Relaxed surfaces of S3As4Se3 (P31m)

Miller indices refer to the conventional cell with roughly a = 6.0 Å, c = 7.8 Å. A slab's termination, or an adsorbate's site, needn't be the most stable one. Unless it was free, the lattice is the bulk crystal's, which may come from another functional.

A (0001) slab (8 As, 6 S and 6 Se atoms), relaxed in r2SCAN+rVV10 with the first 10 atoms held:
20
Lattice="6.2425 0 0 -3.1212 5.4062 0 0 0 27.0292" pbc="T T F"
S 2.31 0 10.962
S -1.155 2 10.962
S 1.966 3.406 10.962
As 3.121 1.802 12.14
As 0 3.604 12.14
Se 4.134 0 14.889
Se 1.054 1.826 14.889
Se -2.067 3.58 14.889
As 3.121 1.802 16.138
As 0 3.604 16.138
Se 4.054 0 6.659
Se 1.094 1.895 6.659
Se -2.027 3.511 6.659
As 3.121 1.802 7.933
As 0 3.604 7.933
S 2.38 0 19.183
S -1.19 2.061 19.183
S 1.931 3.345 19.183
As 3.121 1.802 20.365
As 0 3.604 20.365

A (10-10) slab (24 As, 18 S and 18 Se atoms), relaxed in r2SCAN+rVV10 with the first 24 atoms held:
60
Lattice="6.2425 0 0 0 15.879 0 0 0 30.1185" pbc="T T F"
S 5.431 0.019 12.356
Se 1.012 3.946 12.356
S 5.431 7.958 12.356
Se 1.012 11.886 12.356
As 0 1.196 14.158
Se 4.176 3.946 14.182
As 0 5.194 14.158
As 0 9.136 14.158
Se 4.176 11.886 14.182
As 0 13.134 14.158
S 1.966 0.019 14.356
S 1.966 7.958 14.356
S 5.088 0.019 15.762
S 5.088 7.958 15.762
Se 1.054 3.946 15.936
Se 1.054 11.886 15.936
As 3.121 1.196 15.96
As 3.121 5.194 15.96
As 3.121 9.136 15.96
As 3.121 13.134 15.96
S 2.31 0.019 17.762
Se 4.134 3.946 17.762
S 2.31 7.958 17.762
Se 4.134 11.886 17.762
Se 3.946 2.701 7.04
S 2.482 15.517 7.513
As 3.388 4.641 8.352
Se 1.152 3.801 8.726
Se 0.673 12.32 8.673
As 3.516 1.156 8.85
S 5.451 15.791 8.94
S 5.27 8.183 8.973
As 3.386 9.43 9.051
As 2.616 13.833 9.061
S 2.206 8.037 10.427
Se 4.316 3.992 10.489
As 0.176 5.191 10.455
As 0.43 0.799 10.634
As 0.18 9.188 10.683
As 5.734 12.82 10.69
Se 4.009 11.042 10.825
S 2.003 14.958 10.896
S 5.124 7.018 19.223
Se 0.887 3.102 19.294
As 3.301 1.249 19.436
As 2.613 4.881 19.428
As 3.551 8.738 19.485
Se 1.194 11.932 19.629
S 5.327 0.098 19.691
As 3.297 13.131 19.663
S 2.148 0.244 21.145
As 0.265 1.49 21.068
As 5.737 5.893 21.057
S 2.33 7.852 21.179
As 0.395 9.096 21.268
Se 3.795 4.38 21.445
Se 4.273 11.741 21.392
As 0.267 12.58 21.766
S 5.603 7.577 22.606
Se 0.825 10.64 23.078

A (11-20) slab (16 As, 12 S and 12 Se atoms), relaxed in r2SCAN+rVV10 with the first 15 atoms held:
40
Lattice="7.9395 0 0 0 10.8123 0 0 0 25.473" pbc="T T F"
S 0.019 5.406 10.415
As 1.196 3.604 11.226
As 5.194 3.604 11.226
As 1.196 7.208 11.226
As 5.194 7.208 11.226
Se 3.946 5.406 12.238
Se 3.946 1.826 12.281
Se 3.946 8.986 12.281
S 0.019 3.406 13.192
S 0.019 7.406 13.192
S 0.019 0 13.536
As 1.196 1.802 14.347
As 5.194 1.802 14.347
As 1.196 9.01 14.347
As 5.194 9.01 14.347
S 6.651 2.821 7.251
S 6.651 7.991 7.251
Se 3.965 0 7.381
S 7.833 0 7.363
As 0.689 2.02 8.055
As 0.689 8.793 8.055
As 5.341 1.572 8.641
As 5.341 9.241 8.641
Se 3.857 3.394 9.177
Se 3.857 7.418 9.177
S 0.157 1.828 10.264
S 0.157 8.984 10.264
Se 4.174 3.714 15.347
Se 4.174 7.099 15.347
Se 3.929 0 15.433
S 7.814 2.193 16.221
S 7.814 8.619 16.221
As 1.278 3.868 16.852
As 1.278 6.944 16.852
As 4.634 3.295 17.68
As 4.634 7.517 17.68
S 7.845 5.406 17.89
Se 2.483 2.478 18.442
Se 2.483 8.334 18.442
Se 3.779 5.406 18.49

A (2-1-11) slab (16 As, 12 S and 12 Se atoms), relaxed in r2SCAN+rVV10 with the first 20 atoms held:
40
Lattice="10.0997 0 0 4.3121 9.1329 0 0 0 24.12" pbc="T T F"
As 4.083 0.454 9.918
S 7.472 0.703 9.855
As 2.154 3.498 9.918
S 3.825 6.456 9.855
S 5.542 3.512 10.174
Se 1.825 1.156 10.404
Se 9.995 4.172 10.443
Se 8.04 7.257 10.443
As 7.182 2.418 11.36
As 5.253 5.462 11.36
S 5.755 1.279 12.76
As 10.325 4.409 12.823
S 3.613 4.658 12.76
As 8.395 7.454 12.823
S 11.784 7.467 13.079
Se 9.969 2.079 13.348
Se 8.066 5.111 13.309
Se 6.137 8.127 13.348
As 7.182 0.284 14.265
As 3.323 6.373 14.265
Se 10.562 6.693 5.798
S 6.942 1.281 6.516
S 4.122 5.731 6.516
S 13.681 8.67 7.198
As 12.127 5.839 7.444
As 10.458 8.474 7.444
Se 3.825 0.003 7.534
Se 1.635 3.458 7.534
As 8.599 1.529 8.053
As 5.054 7.123 8.053
As 9.996 2.169 15.762
S 12.199 5.225 15.818
As 6.229 8.113 15.762
S 9.933 8.8 15.818
S 4.224 2.677 15.977
Se 7.663 2.803 16.148
Se 5.806 5.732 16.148
Se 14.096 8.933 16.197
As 5.793 1.489 17.125
As 3.82 4.603 17.125
